Relaxed structures from a DFT study of Zr at the Σ5 (001) twist grain boundary in fcc Cu

They can include metastable forms and reference structures, such as a clean host or a free molecule. Learned potentials proposed many of the starting structures, and made any amorphous part.

A periodic cell (Cu149Zr), relaxed in r2SCAN with the first 20 atoms held:
150
Lattice="5.6536 5.6536 0 -5.6536 5.6536 0 -2.8221 -0.5261 27.4167" pbc="T T T"
Cu 0.778 2.521 0.184
Cu -0.217 4.824 0.183
Cu -3.695 6.005 0.18
Cu 1.959 6.004 0.18
Cu -1.391 6.999 0.187
Cu 4.263 6.999 0.187
Cu 0.778 8.175 0.184
Cu -0.217 10.479 0.183
Cu -1.39 2.632 25.441
Cu -3.695 3.625 25.447
Cu -5.87 4.803 25.442
Cu -0.216 4.804 25.442
Cu -4.876 7.107 25.445
Cu 0.778 7.106 25.445
Cu -1.39 8.286 25.441
Cu -3.695 9.279 25.447
Cu -2.543 0.307 25.665
Cu -2.543 5.96 25.665
Cu -5.37 3.142 27.379
Cu 0.284 3.142 27.379
Cu -0.874 3.12 1.916
Cu -4.216 4.231 1.913
Cu 1.437 4.232 1.914
Cu -1.989 5.345 1.915
Cu 3.664 5.345 1.913
Cu -3.102 7.657 1.909
Cu 2.552 7.658 1.908
Cu -0.874 8.772 1.915
Cu 0.284 0.848 1.976
Cu 0.282 6.5 1.978
Cu -1.426 1.417 3.706
Cu 0.848 2.555 3.712
Cu -2.546 3.675 3.722
Cu 3.105 3.672 3.717
Cu -0.285 4.798 3.715
Cu -3.665 5.941 3.707
Cu 1.985 5.938 3.711
Cu -1.424 7.067 3.712
Cu 0.851 8.205 3.706
Cu -0.285 10.452 3.707
Cu 0.275 0.851 5.475
Cu -0.848 3.112 5.503
Cu -4.242 4.25 5.487
Cu 1.41 4.249 5.503
Cu -1.978 5.369 5.503
Cu 3.673 5.367 5.487
Cu 0.278 6.503 5.491
Cu -3.114 7.635 5.5
Cu 2.541 7.635 5.5
Cu -0.844 8.763 5.486
Cu -1.41 1.399 7.263
Cu 0.844 2.546 7.278
Cu -2.549 3.678 7.279
Cu -0.284 4.811 7.304
Cu -3.694 5.936 7.264
Cu 1.976 5.943 7.277
Cu -1.416 7.07 7.277
Cu 0.838 8.216 7.263
Cu -2.532 9.338 7.265
Cu -0.285 10.463 7.282
Cu -3.113 7.637 9.03
Cu 2.54 7.637 9.033
Cu -0.853 3.084 9.064
Cu -4.263 4.222 9.079
Cu 1.439 4.246 9.064
Cu -2.012 5.377 9.065
Cu 3.69 5.399 9.079
Cu -5.353 6.487 9.079
Cu 0.279 6.537 9.067
Cu -0.873 8.786 9.077
Cu -5.941 4.812 10.831
Cu 0.99 2.403 10.863
Cu -2.695 3.54 10.864
Cu 2.122 6.085 10.865
Cu -1.565 7.221 10.865
Cu -1.304 1.543 10.962
Cu -3.561 5.83 10.96
Cu 0.731 8.083 10.966
Cu -2.668 9.448 10.96
Zr -0.285 4.811 11.09
Cu -4.355 4.187 12.652
Cu 3.778 5.441 12.65
Cu -5.316 6.399 12.652
Cu -0.915 8.886 12.652
Cu -3.112 1.99 12.886
Cu -3.115 7.643 12.884
Cu 0.284 3.119 13.11
Cu -1.981 4.244 13.114
Cu 1.405 5.395 13.114
Cu -0.859 6.514 13.113
Cu -5.94 4.821 14.619
Cu -1.422 2.493 14.786
Cu 2.039 3.683 14.781
Cu -0.286 4.818 14.827
Cu -2.611 5.957 14.786
Cu 0.851 7.149 14.785
Cu -3.663 3.661 14.867
Cu 3.092 5.983 14.865
Cu -4.779 7.095 14.865
Cu -1.448 8.197 14.866
Cu -0.835 0.847 16.579
Cu -3.112 1.995 16.615
Cu 0.277 3.127 16.583
Cu -1.979 4.257 16.584
Cu -4.259 5.37 16.579
Cu 1.409 5.384 16.581
Cu -0.847 6.515 16.581
Cu -3.113 7.648 16.615
Cu 0.264 8.796 16.578
Cu -1.966 9.925 16.578
Cu -2.542 0.299 18.369
Cu -1.41 2.56 18.365
Cu -3.682 3.691 18.371
Cu 1.977 3.694 18.365
Cu -5.938 4.822 18.374
Cu -0.283 4.821 18.361
Cu -2.548 5.948 18.362
Cu -4.809 7.08 18.371
Cu 0.841 7.086 18.364
Cu -1.414 8.219 18.369
Cu -0.849 0.869 20.149
Cu -3.113 1.996 20.145
Cu -1.977 4.256 20.141
Cu -4.241 5.386 20.148
Cu 1.411 5.388 20.14
Cu -0.85 6.519 20.14
Cu -3.112 7.649 20.144
Cu -1.98 9.912 20.146
Cu -5.373 3.125 20.158
Cu 0.282 3.127 20.152
Cu -2.547 0.3 21.918
Cu -1.422 2.563 21.927
Cu -3.666 3.693 21.928
Cu -5.937 4.831 21.928
Cu -0.283 4.832 21.925
Cu -2.545 5.954 21.914
Cu -4.805 7.079 21.929
Cu 0.847 7.076 21.925
Cu -1.423 8.214 21.928
Cu -3.668 9.347 21.925
Cu -3.101 1.973 23.719
Cu -5.369 3.127 23.654
Cu 0.284 3.129 23.656
Cu -1.989 4.284 23.718
Cu -4.214 5.4 23.719
Cu 1.438 5.399 23.72
Cu -6.527 6.511 23.716
Cu -0.874 6.51 23.716
Cu -3.101 7.626 23.719
Cu -1.99 9.938 23.718

A periodic cell (Cu149Zr), relaxed in r2SCAN with the first 20 atoms held:
150
Lattice="5.6536 5.6536 0 -5.6536 5.6536 0 -2.8221 -0.5261 27.4167" pbc="T T T"
Cu 0.778 2.521 0.184
Cu -0.217 4.824 0.183
Cu -3.695 6.005 0.18
Cu 1.959 6.004 0.18
Cu -1.391 6.999 0.187
Cu 4.263 6.999 0.187
Cu 0.778 8.175 0.184
Cu -0.217 10.479 0.183
Cu -1.39 2.632 25.441
Cu -3.695 3.625 25.447
Cu -5.87 4.803 25.442
Cu -0.216 4.804 25.442
Cu -4.876 7.107 25.445
Cu 0.778 7.106 25.445
Cu -1.39 8.286 25.441
Cu -3.695 9.279 25.447
Cu -2.543 0.307 25.665
Cu -2.543 5.96 25.665
Cu -5.37 3.142 27.379
Cu 0.284 3.142 27.379
Cu -0.875 3.119 1.912
Cu -4.215 4.231 1.911
Cu 1.439 4.231 1.91
Cu -1.99 5.345 1.911
Cu 3.663 5.346 1.912
Cu -3.101 7.657 1.912
Cu 2.552 7.656 1.915
Cu -0.875 8.773 1.913
Cu 0.284 0.848 1.975
Cu 0.283 6.502 1.975
Cu -1.422 1.414 3.707
Cu 0.848 2.555 3.706
Cu -2.545 3.677 3.718
Cu 3.108 3.676 3.718
Cu -0.284 4.799 3.705
Cu -3.668 5.938 3.708
Cu 1.984 5.936 3.709
Cu -1.423 7.069 3.707
Cu 0.846 8.209 3.707
Cu -0.285 10.453 3.707
Cu 0.281 0.852 5.484
Cu -0.849 3.111 5.491
Cu -4.243 4.247 5.491
Cu 1.412 4.244 5.495
Cu -1.979 5.374 5.494
Cu 3.675 5.373 5.492
Cu 0.279 6.505 5.481
Cu -3.113 7.636 5.495
Cu 2.541 7.635 5.491
Cu -0.851 8.764 5.495
Cu -1.414 1.417 7.269
Cu 0.845 2.548 7.276
Cu -2.547 3.681 7.27
Cu -0.284 4.811 7.272
Cu -3.679 5.943 7.275
Cu 1.975 5.941 7.269
Cu -1.417 7.07 7.276
Cu 0.844 8.202 7.267
Cu -2.547 9.332 7.277
Cu -0.284 10.465 7.271
Cu 2.54 7.639 9.046
Cu -0.856 3.115 9.051
Cu -4.243 4.243 9.051
Cu 1.413 4.248 9.056
Cu -1.985 5.377 9.057
Cu 3.67 5.381 9.05
Cu -5.376 6.511 9.057
Cu 0.284 6.51 9.052
Cu -3.113 7.638 9.061
Cu -0.849 8.765 9.055
Cu -1.436 1.438 10.845
Cu 0.845 2.549 10.842
Cu -2.563 3.667 10.846
Cu -5.941 4.813 10.808
Cu -0.287 4.813 10.809
Cu -3.676 5.947 10.842
Cu 1.991 5.959 10.845
Cu -1.418 7.079 10.843
Cu 0.862 8.191 10.846
Cu -2.55 9.334 10.839
Cu -0.838 3.152 12.562
Cu -4.275 4.266 12.56
Cu 1.404 4.313 12.642
Cu -1.977 5.318 12.644
Cu 3.699 5.362 12.56
Cu -5.444 6.505 12.642
Cu 0.265 6.479 12.562
Cu -3.113 7.644 12.599
Cu -0.785 8.779 12.643
Cu -3.115 1.988 12.808
Cu 0.844 2.562 14.316
Cu -3.692 5.953 14.315
Cu -1.419 7.071 14.316
Cu -2.54 9.337 14.318
Cu -5.941 4.818 14.544
Cu -0.285 4.819 14.544
Cu -1.528 2.619 14.778
Cu -3.739 3.58 14.775
Cu 3.168 6.059 14.776
Cu 0.956 7.021 14.776
Zr -3.11 7.643 16.338
Cu -0.731 0.975 16.465
Cu -2.094 4.377 16.464
Cu 1.524 5.266 16.467
Cu 0.16 8.666 16.465
Cu -3.113 1.995 16.595
Cu 0.134 3.269 16.564
Cu -4.388 5.241 16.563
Cu -0.701 6.372 16.565
Cu -1.839 10.052 16.567
Cu -2.522 0.32 18.347
Cu -1.435 2.585 18.349
Cu -3.702 3.67 18.348
Cu 0.866 7.06 18.349
Cu 1.978 3.722 18.362
Cu -5.938 4.822 18.396
Cu -0.283 4.82 18.396
Cu -2.548 5.919 18.359
Cu -4.84 7.086 18.362
Cu -1.382 8.215 18.361
Cu -3.113 1.996 20.14
Cu -4.242 5.386 20.145
Cu -0.85 6.52 20.145
Cu -3.112 7.649 20.118
Cu -1.977 9.912 20.145
Cu -0.864 0.874 20.16
Cu -5.358 3.121 20.169
Cu 0.281 3.128 20.156
Cu -1.986 4.243 20.159
Cu 1.419 5.402 20.159
Cu -2.551 0.3 21.926
Cu -1.421 2.556 21.937
Cu -3.662 3.694 21.937
Cu -5.937 4.832 21.923
Cu -0.284 4.832 21.924
Cu -2.549 5.957 21.913
Cu -4.804 7.081 21.923
Cu 0.847 7.082 21.937
Cu -1.424 8.212 21.922
Cu -3.664 9.344 21.922
Cu -3.101 1.972 23.72
Cu -5.372 3.133 23.658
Cu 0.284 3.129 23.654
Cu -1.987 4.287 23.721
Cu -4.216 5.401 23.718
Cu 1.436 5.396 23.722
Cu -6.526 6.507 23.721
Cu -0.874 6.511 23.715
Cu -3.101 7.627 23.717
Cu -1.988 9.936 23.714

A periodic cell (Cu149Zr), relaxed in r2SCAN with the first 20 atoms held:
150
Lattice="5.6536 5.6536 0 -5.6536 5.6536 0 -2.8221 -0.5261 27.4167" pbc="T T T"
Cu 0.778 2.521 0.184
Cu -0.217 4.824 0.183
Cu -3.695 6.005 0.18
Cu 1.959 6.004 0.18
Cu -1.391 6.999 0.187
Cu 4.263 6.999 0.187
Cu 0.778 8.175 0.184
Cu -0.217 10.479 0.183
Cu -1.39 2.632 25.441
Cu -3.695 3.625 25.447
Cu -5.87 4.803 25.442
Cu -0.216 4.804 25.442
Cu -4.876 7.107 25.445
Cu 0.778 7.106 25.445
Cu -1.39 8.286 25.441
Cu -3.695 9.279 25.447
Cu -2.543 0.307 25.665
Cu -2.543 5.96 25.665
Cu -5.37 3.142 27.379
Cu 0.284 3.142 27.379
Cu -0.874 3.118 1.913
Cu -4.215 4.23 1.91
Cu 1.437 4.229 1.912
Cu -1.99 5.346 1.912
Cu 3.663 5.345 1.911
Cu -3.102 7.656 1.915
Cu 2.552 7.656 1.913
Cu -0.876 8.771 1.914
Cu 0.285 0.848 1.976
Cu 0.283 6.501 1.975
Cu -1.421 1.414 3.708
Cu 0.848 2.552 3.712
Cu -2.546 3.676 3.718
Cu 3.107 3.674 3.721
Cu -0.284 4.797 3.703
Cu -3.667 5.936 3.711
Cu 1.985 5.934 3.708
Cu -1.423 7.068 3.711
Cu 0.846 8.207 3.707
Cu -0.285 10.451 3.702
Cu 0.281 0.847 5.486
Cu -0.847 3.113 5.49
Cu -4.246 4.245 5.491
Cu 1.411 4.242 5.497
Cu -1.978 5.373 5.497
Cu 3.679 5.369 5.49
Cu 0.278 6.498 5.48
Cu -3.113 7.633 5.502
Cu 2.54 7.634 5.489
Cu -0.85 8.764 5.495
Cu -1.416 1.419 7.262
Cu 0.842 2.543 7.281
Cu -2.551 3.676 7.263
Cu -0.284 4.808 7.28
Cu -3.677 5.938 7.281
Cu 1.982 5.939 7.262
Cu -1.413 7.07 7.28
Cu 0.845 8.193 7.262
Cu -2.547 9.332 7.281
Cu -0.284 10.462 7.28
Cu -0.872 3.103 9.05
Cu -4.234 4.222 9.049
Cu 3.662 5.394 9.049
Cu 0.302 6.514 9.05
Cu 1.408 4.253 9.055
Cu -1.979 5.365 9.055
Cu -5.385 6.502 9.056
Cu -3.112 7.636 9.062
Cu 2.541 7.634 9.054
Cu -0.84 8.769 9.055
Cu 0.828 2.54 10.821
Cu -5.94 4.809 10.812
Cu -0.288 4.81 10.809
Cu -3.671 5.924 10.82
Cu -1.398 7.08 10.821
Cu -2.554 9.349 10.823
Cu -1.462 1.402 10.884
Cu -2.534 3.634 10.882
Cu 1.962 5.983 10.883
Cu 0.89 8.216 10.884
Cu -0.718 3.039 12.651
Cu -4.168 4.384 12.652
Cu 1.295 4.42 12.655
Cu -1.87 5.195 12.66
Cu 3.593 5.235 12.659
Cu -5.554 6.398 12.661
Cu 0.145 6.581 12.656
Cu -0.669 8.878 12.662
Cu -3.112 1.987 12.864
Zr -3.108 7.637 12.879
Cu -5.938 4.821 14.629
Cu -0.281 4.822 14.626
Cu -1.449 2.513 14.827
Cu -3.626 3.657 14.825
Cu 3.064 5.993 14.827
Cu 0.884 7.134 14.824
Cu 2.008 3.742 14.866
Cu -2.569 5.904 14.869
Cu -4.852 7.109 14.869
Cu -1.368 8.191 14.871
Cu -0.865 0.846 16.599
Cu -3.11 1.998 16.634
Cu 0.266 3.158 16.574
Cu -1.957 4.239 16.598
Cu -4.269 5.369 16.576
Cu 1.392 5.407 16.596
Cu -0.829 6.489 16.575
Cu -3.11 7.65 16.581
Cu 0.302 8.803 16.597
Cu -1.948 9.932 16.578
Cu -1.401 2.556 18.382
Cu -3.667 3.702 18.383
Cu 1.982 3.694 18.355
Cu -5.934 4.824 18.379
Cu -0.281 4.823 18.38
Cu 3.101 5.946 18.381
Cu -2.547 5.952 18.354
Cu -4.808 7.089 18.355
Cu 0.837 7.095 18.382
Cu -1.41 8.214 18.354
Cu -3.11 1.998 20.143
Cu -4.239 5.394 20.146
Cu -0.853 6.523 20.146
Cu -3.11 7.651 20.133
Cu -1.977 9.908 20.144
Cu -0.846 0.864 20.152
Cu -5.372 3.133 20.162
Cu 0.288 3.128 20.155
Cu -1.973 4.261 20.152
Cu 1.41 5.386 20.152
Cu -2.545 0.301 21.917
Cu -1.421 2.562 21.928
Cu -3.665 3.696 21.928
Cu -5.936 4.833 21.933
Cu -0.283 4.832 21.933
Cu -2.545 5.957 21.917
Cu -4.803 7.08 21.926
Cu 0.849 7.079 21.926
Cu -1.423 8.216 21.926
Cu -3.665 9.346 21.926
Cu -3.101 1.973 23.718
Cu -5.369 3.127 23.657
Cu 0.285 3.129 23.655
Cu -1.989 4.286 23.721
Cu -4.214 5.4 23.72
Cu 1.44 5.4 23.721
Cu -6.527 6.513 23.718
Cu -0.874 6.512 23.716
Cu -3.1 7.627 23.72
Cu -1.989 9.938 23.718

A periodic cell (Cu149Zr), relaxed in r2SCAN with the first 20 atoms held:
150
Lattice="5.6536 5.6536 0 -5.6536 5.6536 0 -2.8221 -0.5261 27.4167" pbc="T T T"
Cu 0.778 2.521 0.184
Cu -0.217 4.824 0.183
Cu -3.695 6.005 0.18
Cu 1.959 6.004 0.18
Cu -1.391 6.999 0.187
Cu 4.263 6.999 0.187
Cu 0.778 8.175 0.184
Cu -0.217 10.479 0.183
Cu -1.39 2.632 25.441
Cu -3.695 3.625 25.447
Cu -5.87 4.803 25.442
Cu -0.216 4.804 25.442
Cu -4.876 7.107 25.445
Cu 0.778 7.106 25.445
Cu -1.39 8.286 25.441
Cu -3.695 9.279 25.447
Cu -2.543 0.307 25.665
Cu -2.543 5.96 25.665
Cu -5.37 3.142 27.379
Cu 0.284 3.142 27.379
Cu -0.875 3.119 1.913
Cu -4.216 4.229 1.91
Cu 1.438 4.23 1.91
Cu -1.99 5.345 1.91
Cu 3.663 5.346 1.912
Cu -3.102 7.656 1.912
Cu 2.551 7.656 1.913
Cu -0.877 8.772 1.914
Cu 0.284 0.847 1.975
Cu 0.283 6.5 1.975
Cu -1.423 1.414 3.706
Cu 0.846 2.554 3.707
Cu -2.546 3.676 3.719
Cu 3.106 3.676 3.717
Cu -0.286 4.798 3.708
Cu -3.669 5.935 3.707
Cu 1.984 5.935 3.709
Cu -1.423 7.067 3.708
Cu 0.844 8.207 3.707
Cu -0.286 10.451 3.707
Cu 0.279 0.85 5.482
Cu -0.85 3.111 5.494
Cu -4.243 4.244 5.493
Cu 1.408 4.245 5.495
Cu -1.979 5.371 5.496
Cu 3.673 5.372 5.492
Cu 0.277 6.501 5.484
Cu -3.115 7.634 5.487
Cu 2.539 7.634 5.487
Cu -0.851 8.762 5.493
Cu -1.421 1.416 7.267
Cu 0.842 2.551 7.273
Cu -2.544 3.678 7.274
Cu -0.286 4.809 7.287
Cu -3.679 5.944 7.265
Cu 1.969 5.939 7.271
Cu -1.417 7.063 7.273
Cu 0.846 8.198 7.265
Cu -2.55 9.327 7.268
Cu -0.287 10.463 7.274
Cu -4.237 4.253 9.041
Cu 3.659 5.367 9.041
Cu -5.385 6.515 9.042
Cu -3.116 7.635 9.044
Cu 2.538 7.636 9.043
Cu -0.844 8.757 9.041
Cu -0.851 3.11 9.07
Cu 1.41 4.247 9.069
Cu -1.987 5.372 9.069
Cu 0.275 6.508 9.068
Cu -1.442 1.4 10.83
Cu -2.571 3.65 10.849
Cu -5.944 4.811 10.792
Cu -0.29 4.812 10.844
Cu -3.7 5.964 10.831
Cu 0.863 8.22 10.828
Cu -2.532 9.311 10.828
Cu 0.871 2.529 10.851
Cu 1.992 5.971 10.851
Cu -1.449 7.091 10.851
Cu -0.831 3.071 12.56
Cu -4.284 4.295 12.601
Cu 1.451 4.27 12.555
Cu -2.033 5.349 12.562
Cu 3.7 5.325 12.604
Cu -5.43 6.471 12.604
Cu 0.252 6.556 12.563
Cu -0.805 8.806 12.601
Cu -3.115 1.987 12.803
Cu -3.115 7.638 12.802
Cu -5.938 4.82 14.565
Zr -0.28 4.817 14.552
Cu -1.526 2.384 14.771
Cu 2.163 3.582 14.765
Cu -3.539 3.767 14.773
Cu 2.977 5.88 14.777
Cu -2.718 6.064 14.774
Cu -4.879 7.22 14.771
Cu 0.959 7.257 14.774
Cu -1.336 8.077 14.776
Cu -0.862 0.821 16.545
Cu -4.285 5.403 16.545
Cu 0.3 8.826 16.545
Cu -1.932 9.896 16.545
Cu -3.109 1.997 16.62
Cu 0.274 3.106 16.604
Cu -1.995 4.265 16.607
Cu 1.432 5.38 16.606
Cu -0.838 6.537 16.607
Cu -3.109 7.651 16.617
Cu -2.522 0.291 18.375
Cu -1.414 2.552 18.371
Cu -3.696 3.702 18.377
Cu 1.988 3.689 18.37
Cu -5.934 4.823 18.372
Cu -0.281 4.821 18.363
Cu -2.554 5.957 18.369
Cu -4.816 7.065 18.376
Cu 0.851 7.096 18.372
Cu -1.402 8.237 18.377
Cu -3.11 1.997 20.14
Cu -1.978 4.26 20.14
Cu 1.416 5.386 20.139
Cu -0.846 6.522 20.14
Cu -3.11 7.651 20.141
Cu -0.842 0.868 20.159
Cu -5.376 3.128 20.168
Cu 0.282 3.126 20.152
Cu -4.239 5.382 20.158
Cu -1.977 9.917 20.158
Cu -2.546 0.306 21.921
Cu -1.421 2.564 21.927
Cu -3.664 3.689 21.932
Cu -5.935 4.832 21.932
Cu -0.282 4.832 21.922
Cu -2.543 5.955 21.915
Cu -4.8 7.08 21.933
Cu 0.85 7.076 21.924
Cu -1.425 8.213 21.932
Cu -3.667 9.346 21.926
Cu -3.1 1.972 23.724
Cu -5.369 3.127 23.656
Cu 0.284 3.13 23.655
Cu -1.987 4.285 23.716
Cu -4.213 5.398 23.721
Cu 1.438 5.399 23.717
Cu -6.526 6.512 23.718
Cu -0.872 6.51 23.715
Cu -3.1 7.625 23.724
Cu -1.99 9.939 23.718

A periodic cell (Cu149Zr), relaxed in r2SCAN with the first 20 atoms held:
150
Lattice="5.6536 5.6536 0 -5.6536 5.6536 0 -2.8221 -0.5261 27.4167" pbc="T T T"
Cu 0.778 2.521 0.184
Cu -0.217 4.824 0.183
Cu -3.695 6.005 0.18
Cu 1.959 6.004 0.18
Cu -1.391 6.999 0.187
Cu 4.263 6.999 0.187
Cu 0.778 8.175 0.184
Cu -0.217 10.479 0.183
Cu -1.39 2.632 25.441
Cu -3.695 3.625 25.447
Cu -5.87 4.803 25.442
Cu -0.216 4.804 25.442
Cu -4.876 7.107 25.445
Cu 0.778 7.106 25.445
Cu -1.39 8.286 25.441
Cu -3.695 9.279 25.447
Cu -2.543 0.307 25.665
Cu -2.543 5.96 25.665
Cu -5.37 3.142 27.379
Cu 0.284 3.142 27.379
Cu -0.875 3.1 1.913
Cu -4.215 4.211 1.91
Cu 1.438 4.211 1.912
Cu -1.99 5.325 1.909
Cu 3.663 5.325 1.91
Cu -3.101 7.636 1.914
Cu 2.553 7.635 1.916
Cu -0.875 8.753 1.913
Cu 0.283 0.826 1.976
Cu 0.284 6.479 1.975
Cu -1.423 1.374 3.709
Cu 0.847 2.515 3.704
Cu -2.545 3.636 3.718
Cu 3.108 3.636 3.719
Cu -0.284 4.76 3.708
Cu -3.668 5.897 3.707
Cu 1.986 5.896 3.711
Cu -1.422 7.028 3.707
Cu 0.848 8.167 3.703
Cu -0.285 10.413 3.707
Cu 0.279 0.791 5.482
Cu -0.847 3.051 5.491
Cu -4.244 4.182 5.489
Cu 1.412 4.184 5.496
Cu -1.978 5.314 5.492
Cu 3.675 5.311 5.496
Cu 0.283 6.448 5.48
Cu -3.116 7.579 5.49
Cu 2.54 7.576 5.495
Cu -0.847 8.707 5.492
Cu -1.418 1.331 7.272
Cu 0.841 2.467 7.274
Cu -2.542 3.602 7.265
Cu -0.283 4.738 7.271
Cu -3.681 5.858 7.26
Cu 1.976 5.859 7.276
Cu -1.415 6.995 7.26
Cu 0.847 8.125 7.275
Cu -2.54 9.255 7.279
Cu -0.285 10.385 7.282
Cu -0.871 3.021 9.041
Cu 1.408 4.143 9.048
Cu -4.222 4.157 9.049
Cu 0.271 6.417 9.048
Cu -3.104 7.526 9.028
Cu 2.545 7.539 9.047
Cu -1.985 5.294 9.052
Cu 3.669 5.273 9.08
Cu -5.377 6.408 9.055
Cu -0.837 8.661 9.067
Cu 0.831 2.424 10.794
Cu -5.918 4.693 10.818
Cu -0.32 4.689 10.799
Cu 1.964 5.816 10.842
Cu 0.911 8.073 10.84
Cu -2.56 9.151 10.836
Cu -1.457 1.319 10.868
Cu -2.582 3.592 10.862
Cu -3.633 5.898 10.862
Cu -1.387 6.963 10.896
Cu -0.94 2.984 12.595
Cu 1.225 3.983 12.593
Cu -4.284 4.317 12.635
Cu 0.339 6.236 12.631
Cu -5.324 6.497 12.607
Cu -1.96 5.232 12.661
Cu -0.556 8.507 12.682
Cu -3.219 2.004 12.862
Zr 3.639 5.107 12.874
Cu -2.973 7.64 12.858
Cu -0.316 4.836 14.609
Cu -5.76 4.894 14.713
Cu -1.421 2.542 14.84
Cu -3.539 3.735 14.802
Cu 1.989 3.819 14.841
Cu -2.572 6.063 14.804
Cu -4.762 7.249 14.779
Cu 0.777 7.257 14.764
Cu -1.487 8.334 14.831
Cu 2.968 6.152 15.035
Cu -0.867 6.603 16.549
Cu -0.797 0.918 16.579
Cu 0.265 3.205 16.581
Cu -1.932 4.35 16.571
Cu -4.2 5.46 16.584
Cu 1.307 5.466 16.598
Cu -3.126 7.734 16.611
Cu 0.277 8.884 16.577
Cu -1.967 10.013 16.575
Cu -3.146 2.142 16.681
Cu -2.555 0.368 18.348
Cu -1.407 2.624 18.374
Cu -3.678 3.791 18.394
Cu 1.966 3.768 18.362
Cu -5.932 4.893 18.372
Cu -0.297 4.888 18.389
Cu -2.53 6.027 18.375
Cu -4.803 7.148 18.372
Cu 0.816 7.157 18.374
Cu -1.42 8.293 18.359
Cu -0.854 0.919 20.144
Cu -3.12 2.047 20.14
Cu 1.409 5.442 20.145
Cu -3.112 7.708 20.143
Cu -1.984 9.97 20.138
Cu -5.378 3.184 20.159
Cu 0.282 3.176 20.161
Cu -1.978 4.308 20.154
Cu -4.241 5.451 20.159
Cu -0.853 6.579 20.158
Cu -2.548 0.338 21.914
Cu -1.425 2.596 21.929
Cu -3.669 3.729 21.928
Cu -5.94 4.869 21.927
Cu -0.284 4.867 21.931
Cu -2.546 5.992 21.922
Cu -4.808 7.117 21.932
Cu 0.847 7.114 21.931
Cu -1.425 8.257 21.929
Cu -3.667 9.386 21.926
Cu -3.102 1.992 23.718
Cu -5.371 3.148 23.656
Cu 0.283 3.149 23.657
Cu -1.991 4.303 23.721
Cu -4.216 5.418 23.721
Cu 1.439 5.418 23.72
Cu -6.529 6.529 23.718
Cu -0.874 6.53 23.719
Cu -3.101 7.646 23.717
Cu -1.991 9.959 23.721
